Relaxed surfaces of GaTi3B8 (P6/mmm)

Miller indices refer to the conventional cell with roughly a = 6.1 Å, c = 3.3 Å. A slab's termination, or an adsorbate's site, needn't be the most stable one. Unless it was free, the lattice is the bulk crystal's, which may come from another functional.

A (20-21) slab (48 B, 6 Ga and 18 Ti atoms), relaxed in r2SCAN:
72
Lattice="6.0424 0 0 3.0212 8.3721 0 0 0 25.6097" pbc="T T F"
Ga 6.042 4.82 7.027
B 3.021 7.549 7.439
B 1.5 3.289 7.461
B 4.542 3.289 7.461
B 6.042 7.611 7.499
Ti 1.517 0.876 7.776
Ti 4.526 0.876 7.776
Ti 3.021 5.121 7.759
B 3.021 2.755 7.892
B 4.52 6.93 7.921
B 7.565 6.93 7.921
B 6.042 2.687 8
B 6.042 1.647 9.409
B 3.021 1.688 9.365
B 4.526 5.8 9.368
B 7.558 5.8 9.368
Ga 6.042 7.553 9.735
Ti 1.513 3.49 9.767
Ti 4.529 3.49 9.767
Ti 3.021 7.647 9.786
B 1.499 1.114 10.074
B 4.543 1.114 10.074
B 3.021 5.29 10.077
B 6.042 5.254 10.067
B 1.505 0.004 11.448
B 4.537 0.004 11.448
B 3.021 4.222 11.449
B 6.042 4.204 11.45
Ga 3.021 1.83 11.758
Ti 6.042 1.833 11.775
Ti 4.529 6.026 11.776
Ti 7.555 6.026 11.776
B 1.496 3.659 12.12
B 4.546 3.659 12.12
B 3.021 7.843 12.124
B 6.042 7.828 12.141
B 1.496 2.553 13.489
B 4.546 2.553 13.489
B 6.042 6.741 13.486
B 3.021 6.756 13.469
Ti 1.513 0.186 13.834
Ti 4.529 0.186 13.834
Ti 6.042 4.379 13.834
Ga 3.021 4.382 13.851
B 3.021 1.99 14.161
B 6.042 2.008 14.16
B 4.537 6.208 14.161
B 7.548 6.208 14.161
B 3.021 0.922 15.533
B 6.042 0.958 15.543
B 4.543 5.098 15.535
B 7.541 5.098 15.535
Ti 1.513 2.722 15.843
Ti 4.529 2.722 15.843
Ti 6.042 6.937 15.823
Ga 3.021 7.031 15.874
B 1.516 0.412 16.241
B 4.526 0.412 16.241
B 3.021 4.524 16.245
B 6.042 4.566 16.2
B 6.042 3.525 17.609
B 3.021 3.457 17.718
B 4.543 7.654 17.689
B 7.541 7.654 17.689
Ti 4.526 5.336 17.834
Ti 7.559 5.336 17.834
Ti 3.021 1.091 17.85
B 1.5 2.923 18.148
B 4.542 2.923 18.148
B 3.021 6.973 18.11
B 6.042 7.035 18.171
Ga 6.042 1.392 18.583

A (11-21) slab (40 B, 5 Ga and 15 Ti atoms), relaxed in r2SCAN with the first 24 atoms held:
60
Lattice="6.8693 0 0 -1.1031 6.7802 0 0 0 24.6893" pbc="T T F"
B 2.332 0.049 10.684
Ti 4.437 1.179 10.684
B -0.326 2.309 10.684
B 5.223 3.432 10.684
Ti 0.451 4.569 10.684
B 2.549 5.706 10.684
B 6.543 0.971 11.787
Ti 1.78 2.093 11.794
B 3.886 3.215 11.8
B 2.549 4.352 11.8
Ga 4.663 5.483 11.794
B -0.092 6.614 11.787
B 5.206 0.754 12.903
B 3.886 1.877 12.903
Ti 5.992 3.007 12.903
B 1.228 4.137 12.903
B -0.092 5.26 12.903
Ti 2.006 6.397 12.903
Ga 0.451 0.531 14.012
B 2.565 1.662 14.005
B 1.228 2.799 14.005
Ti 3.334 3.921 14.012
B 5.44 5.042 14.019
B 4.103 6.179 14.019
Ga 1.447 1.702 7.419
B 6.367 0.67 7.456
B 3.726 3.097 7.514
B 2.458 4.175 7.514
Ti 4.452 5.235 7.491
B -0.361 6.392 7.456
B 4.957 0.498 8.38
B 3.646 1.601 8.381
B 0.995 3.856 8.381
B -0.305 4.973 8.38
Ti 5.76 2.726 8.474
Ti 1.766 6.123 8.474
B 2.333 1.388 9.599
B 0.996 2.525 9.599
Ga 3.075 3.615 9.609
B 5.26 4.803 9.577
B 3.896 5.963 9.577
Ti 0.215 0.252 9.653
Ti 4.64 1.441 15.048
Ti 0.678 4.811 15.048
B 2.556 0.316 15.12
B -0.099 2.574 15.12
B 5.43 3.686 15.103
B 2.766 5.952 15.103
Ti 4.896 5.757 16.234
B 4.121 3.504 16.274
B 2.797 4.631 16.274
B 1.229 0.086 16.372
B -0.112 1.227 16.372
B 5.315 0.957 17.244
B 4.104 2.076 17.238
Ti 6.184 3.233 17.207
B 1.39 4.384 17.238
B 0.091 5.4 17.244
Ti 2.198 6.623 17.207
Ga 1.908 2.243 17.357

A (0001) slab (32 B, 4 Ga and 12 Ti atoms), relaxed in r2SCAN with the first 24 atoms held:
48
Lattice="6.0424 0 0 -3.0212 5.2329 0 0 0 26.1367" pbc="T T F"
Ga 0 0 10.618
Ti 3.021 0 10.618
Ti -1.511 2.616 10.618
Ti 1.511 2.616 10.618
B 1.52 0.878 12.251
B 4.522 0.878 12.251
B 3.021 1.744 12.251
B 0 1.755 12.251
B 0 3.489 12.251
B 3.021 3.478 12.251
B -1.501 4.355 12.251
B 1.501 4.355 12.251
Ga 0 0 13.885
Ti 3.021 0 13.885
Ti -1.511 2.616 13.885
Ti 1.511 2.616 13.885
B 1.52 0.878 15.519
B 4.522 0.878 15.519
B 3.021 1.744 15.519
B 0 1.755 15.519
B 0 3.489 15.519
B 3.021 3.478 15.519
B -1.501 4.355 15.519
B 1.501 4.355 15.519
Ga 0 0 6.714
Ti 3.021 0 7.466
Ti -1.511 2.616 7.466
Ti 1.511 2.616 7.466
B 1.523 0.879 8.978
B 4.519 0.879 8.978
B 3.021 1.744 9.005
B 0 1.759 8.978
B 0 3.489 9.005
B 3.021 3.474 8.978
B -1.498 4.353 8.978
B 1.498 4.353 8.978
Ti 3.021 0 17.194
Ti -1.511 2.616 17.194
Ti 1.511 2.616 17.194
Ga 0 0 17.357
B 3.021 1.744 18.676
B 0 3.489 18.676
B 1.517 0.876 18.796
B 4.525 0.876 18.796
B 0 1.752 18.796
B 3.021 3.481 18.796
B -1.504 4.357 18.796
B 1.504 4.357 18.796

A (10-11) slab (64 B, 8 Ga and 24 Ti atoms), relaxed in r2SCAN:
96
Lattice="6.0424 0 0 0 12.3386 0 0 0 25.7865" pbc="T T F"
Ga 0 12.168 7.239
Ti 3.021 0.105 7.493
B 3.021 2.374 7.932
B 0 2.398 7.997
B 3.021 8.531 8.054
B 0 8.583 8.068
B 1.523 1.649 8.177
B 4.52 1.649 8.177
B 1.499 7.818 8.259
B 4.543 7.818 8.259
Ti 1.495 3.876 8.804
Ti 4.548 3.876 8.804
Ti 1.517 10.063 8.78
Ti 4.526 10.063 8.78
B 1.485 6.251 9.07
B 4.558 6.251 9.07
B 1.522 0.082 9.168
B 4.521 0.082 9.168
B 3.021 5.486 9.509
B 0 5.548 9.596
B 0 11.682 9.656
B 3.021 11.705 9.662
Ga 0 1.664 10.13
Ga 3.021 7.66 10.076
Ti 3.021 1.714 10.161
Ti 0 7.861 10.19
B 0 4.105 10.585
B 3.021 4.087 10.577
B 0 10.237 10.606
B 3.021 10.253 10.601
B 1.501 9.504 11.048
B 4.541 9.504 11.048
B 1.53 3.346 11.05
B 4.512 3.346 11.05
Ti 1.498 5.685 11.5
Ti 4.545 5.685 11.5
Ti 1.508 11.868 11.495
Ti 4.534 11.868 11.495
B 1.52 1.855 11.985
B 4.522 1.855 11.985
B 1.501 8.013 11.971
B 4.542 8.013 11.971
B 3.021 1.118 12.439
B 0 7.286 12.434
B 3.021 7.264 12.437
B 0 1.114 12.457
Ga 0 3.482 12.911
Ti 3.021 3.467 12.879
Ti 0 9.626 12.907
Ga 3.021 9.611 12.875
B 0 5.828 13.349
B 0 11.974 13.348
B 3.021 11.978 13.33
B 3.021 5.806 13.352
B 1.521 5.079 13.815
B 4.522 5.079 13.815
B 1.501 11.237 13.802
B 4.541 11.237 13.802
Ti 1.513 1.224 14.291
Ti 4.529 1.224 14.291
Ti 1.524 7.407 14.287
Ti 4.519 7.407 14.287
B 1.52 3.588 14.738
B 4.523 3.588 14.738
B 1.491 9.746 14.736
B 4.552 9.746 14.736
B 0 2.839 15.185
B 3.021 2.856 15.181
B 0 9.006 15.21
B 3.021 8.987 15.201
Ti 3.021 5.231 15.597
Ti 0 11.379 15.626
Ga 0 5.432 15.71
Ga 3.021 11.428 15.657
B 0 1.388 16.124
B 3.021 1.41 16.13
B 3.021 7.545 16.191
B 0 7.606 16.278
B 1.5 0.671 16.618
B 4.543 0.671 16.618
B 1.537 6.841 16.717
B 4.506 6.841 16.717
Ti 1.504 3.03 17.006
Ti 4.538 3.03 17.006
Ti 1.527 9.216 16.983
Ti 4.516 9.216 16.983
B 1.522 5.274 17.527
B 4.52 5.274 17.527
B 1.498 11.443 17.61
B 4.544 11.443 17.61
B 3.021 4.51 17.718
B 0 4.561 17.733
B 3.021 10.694 17.789
B 0 10.718 17.855
Ti 0 0.649 18.294
Ga 3.021 0.924 18.547

A (21-31) slab (56 B, 7 Ga and 21 Ti atoms), relaxed in r2SCAN with the first 30 atoms held:
84
Lattice="6.8693 0 0 0.4512 8.8891 0 0 0 26.5442" pbc="T T F"
B 2.332 2.452 11.307
B 2.549 6.91 11.296
Ti 0.226 1.364 11.58
Ti 0.451 5.809 11.58
B 4.989 0.276 11.853
B 5.223 4.708 11.864
B 6.543 3.62 12.144
B 6.777 8.064 12.137
Ti 4.437 2.526 12.426
Ga 4.663 6.97 12.426
B 2.332 1.432 12.708
B 2.549 5.876 12.715
B 3.652 0.344 12.988
B 3.886 4.775 12.999
Ti 1.78 3.688 13.272
Ti 2.006 8.132 13.272
B 6.543 2.6 13.545
B 6.777 7.031 13.556
B 1.011 1.499 13.829
B 1.228 5.944 13.836
Ga 5.766 0.405 14.118
Ti 5.992 4.849 14.118
B 3.886 3.755 14.4
B 4.103 8.2 14.407
B 5.206 2.668 14.68
B 5.44 7.099 14.691
Ti 3.109 1.566 14.964
Ti 3.334 6.011 14.964
B 1.011 0.465 15.248
B 1.228 4.923 15.237
Ga 7.191 8.746 7.495
B 5.242 7.745 7.743
B 5.094 3.199 7.756
B 6.373 2.214 7.898
Ga 1.633 2.259 7.939
B 6.487 6.744 8.029
Ti 4.25 1.13 8.247
Ti 4.472 5.606 8.308
B 2.072 0.099 8.492
B 3.619 3.386 8.454
B 2.408 4.594 8.553
B 3.822 7.883 8.617
Ti 1.763 6.768 9.049
B 6.591 5.644 9.291
B 6.334 1.228 9.374
B 1.043 4.572 9.587
B 0.786 0.147 9.659
Ti 5.807 3.483 9.923
Ti 5.97 7.924 9.972
B 3.645 2.334 10.142
B 3.877 6.863 10.134
B 5.244 5.728 10.439
B 4.984 1.298 10.45
Ti 2.876 0.211 10.735
Ga 3.089 4.558 10.72
B 0.991 3.519 10.995
B 1.227 7.981 11.021
B 2.574 3.856 15.524
B 2.773 8.265 15.538
Ti 0.66 7.161 15.789
Ga 0.503 2.812 15.913
B 5.22 1.637 16.103
B 5.428 6.071 16.088
B 6.557 0.517 16.426
B 6.778 5.02 16.395
Ti 4.652 3.881 16.582
Ti 4.863 8.319 16.67
B 2.57 2.809 16.921
B 2.754 7.231 16.954
B 3.871 1.704 17.191
B 4.086 6.132 17.231
Ti 1.793 0.61 17.497
B 6.775 4.009 17.946
B 7.041 8.367 17.938
B 1.41 7.221 17.976
B 1.262 2.871 18.129
Ti 5.985 1.838 18.266
Ti 6.15 6.18 18.256
B 4.095 5.022 18.531
B 3.941 0.736 18.608
Ga 1.886 5.181 18.664
B 5.629 8.638 18.741
B 5.332 3.964 18.839
Ti 3.353 2.918 19.03

A (10-12) slab (56 B, 7 Ga and 21 Ti atoms), relaxed in r2SCAN with the first 32 atoms held:
84
Lattice="6.0424 0 0 0 10.964 0 0 0 25.3554" pbc="T T F"
B 1.501 5.618 10.731
B 4.541 5.618 10.731
B 0 4.791 10.989
B 3.021 4.78 10.992
Ti 1.511 9.44 11.249
Ti 4.532 9.44 11.249
B 0 3.136 11.506
B 3.021 3.126 11.509
B 1.52 2.298 11.767
B 4.522 2.298 11.767
Ti 0 6.943 12.029
Ga 3.021 6.943 12.029
B 1.52 0.623 12.29
B 4.522 0.623 12.29
B 3.021 10.76 12.549
B 0 10.749 12.552
Ti 1.511 4.445 12.808
Ti 4.532 4.445 12.808
B 0 9.095 13.068
B 3.021 9.105 13.065
B 1.501 8.267 13.327
B 4.541 8.267 13.327
Ga 0 1.948 13.588
Ti 3.021 1.948 13.588
B 1.501 6.592 13.85
B 4.541 6.592 13.85
B 0 5.765 14.108
B 3.021 5.754 14.111
Ti 1.511 10.414 14.368
Ti 4.532 10.414 14.368
B 0 4.11 14.625
B 3.021 4.1 14.628
Ga 0 10.774 7.218
Ti 3.021 0.039 7.51
Ga 3.021 6.209 7.591
B 1.518 4.636 7.772
B 4.525 4.636 7.772
B 0 3.929 7.899
B 3.021 3.939 7.946
Ti 1.557 8.494 8.243
Ti 4.485 8.494 8.243
B 0 2.211 8.293
B 3.021 2.174 8.396
B 1.521 1.376 8.574
B 4.521 1.376 8.574
Ti 0 5.95 8.957
B 1.522 10.632 9.164
B 4.52 10.632 9.164
B 0 9.761 9.426
B 3.021 9.803 9.457
Ti 1.509 3.458 9.708
Ti 4.533 3.458 9.708
B 0 8.115 9.941
B 3.021 8.12 9.927
B 1.498 7.281 10.185
B 4.544 7.281 10.185
Ga 0 0.981 10.38
Ti 3.021 0.983 10.472
B 1.514 3.291 14.897
B 4.528 3.291 14.897
Ti 0 7.918 15.14
B 1.52 1.625 15.425
B 4.523 1.625 15.425
Ga 3.021 7.985 15.359
B 3.021 0.758 15.639
B 0 0.762 15.664
Ti 1.508 5.461 15.921
Ti 4.534 5.461 15.921
B 0 10.053 16.206
B 3.021 10.083 16.293
B 1.484 9.232 16.553
B 4.558 9.232 16.553
Ti 3.021 2.904 16.654
B 1.494 7.551 17.032
B 4.549 7.551 17.032
B 0 6.72 17.142
Ti 1.497 0.451 17.303
Ti 4.546 0.451 17.303
B 3.021 6.715 17.257
B 0 4.959 17.662
B 3.021 4.952 17.673
B 1.509 4.274 17.854
B 4.533 4.274 17.854
Ga 0 2.713 18.016

A (0001) slab (64 B, 8 Ga and 24 Ti atoms), relaxed in r2SCAN:
96
Lattice="6.0424 0 0 0 10.4657 0 0 0 27.7705" pbc="T T F"
Ga 0 10.36 7.245
Ti 1.547 7.931 7.56
Ti 4.495 7.931 7.56
Ti 3.021 10.394 7.557
B 1.526 0.925 8.948
B 4.517 0.925 8.948
B 0 1.782 8.936
B 1.485 6.088 8.912
B 4.557 6.088 8.912
B 3.021 6.964 8.934
B 3.021 1.759 8.995
B 0 3.493 9.041
B 3.021 3.51 8.959
B 1.501 4.351 8.951
B 4.541 4.351 8.951
B 0 6.959 8.966
B 0 8.697 9.04
B 1.525 9.604 9.041
B 4.517 9.604 9.041
B 3.021 8.714 9.082
Ga 3.021 5.22 10.429
Ga 0 0.07 10.571
Ti 1.507 2.627 10.59
Ti 4.535 2.627 10.59
Ti 0 5.219 10.6
Ti 3.021 0.007 10.654
Ti 1.5 7.837 10.654
Ti 4.543 7.837 10.654
B 3.021 1.748 12.249
B 0 1.758 12.243
B 0 3.485 12.243
B 3.021 3.472 12.236
B 1.501 4.348 12.239
B 4.541 4.348 12.239
B 1.5 6.101 12.246
B 4.543 6.101 12.246
B 1.521 0.878 12.263
B 4.522 0.878 12.263
B 0 6.966 12.268
B 3.021 6.98 12.262
B 0 8.704 12.281
B 3.021 8.717 12.282
B 1.522 9.581 12.27
B 4.52 9.581 12.27
Ti 1.511 2.61 13.883
Ti 4.532 2.61 13.883
Ti 0 5.224 13.89
Ga 3.021 5.216 13.853
Ti 1.51 7.843 13.887
Ti 4.532 7.843 13.887
Ga 0 10.449 13.918
Ti 3.021 10.457 13.881
B 1.521 0.868 15.524
B 4.521 0.868 15.524
B 0 1.747 15.508
B 3.021 1.734 15.503
B 0 3.484 15.489
B 3.021 3.472 15.49
B 1.499 4.348 15.501
B 4.543 4.348 15.501
B 1.5 6.11 15.508
B 4.542 6.11 15.508
B 0 6.98 15.522
B 3.021 6.991 15.528
B 0 8.705 15.534
B 3.021 8.718 15.527
B 1.52 9.581 15.531
B 4.522 9.581 15.531
Ti 1.522 2.605 17.117
Ti 4.521 2.605 17.117
Ti 0 5.24 17.117
Ga 3.021 5.302 17.199
Ti 1.514 7.86 17.181
Ti 4.528 7.86 17.181
Ti 3.021 10.452 17.17
Ga 0 10.453 17.341
B 0 3.481 18.688
B 3.021 3.465 18.73
B 1.496 4.371 18.729
B 4.546 4.371 18.729
B 3.021 8.726 18.729
B 0 1.731 18.836
B 3.021 1.726 18.804
B 1.496 6.158 18.822
B 4.547 6.158 18.822
B 0 6.991 18.776
B 3.021 7.015 18.834
B 0 8.743 18.811
B 1.52 9.584 18.82
B 4.522 9.584 18.82
B 1.536 0.855 18.859
B 4.506 0.855 18.859
Ti 1.474 2.698 20.211
Ti 4.568 2.698 20.211
Ti 0 5.161 20.214
Ga 3.021 5.127 20.526
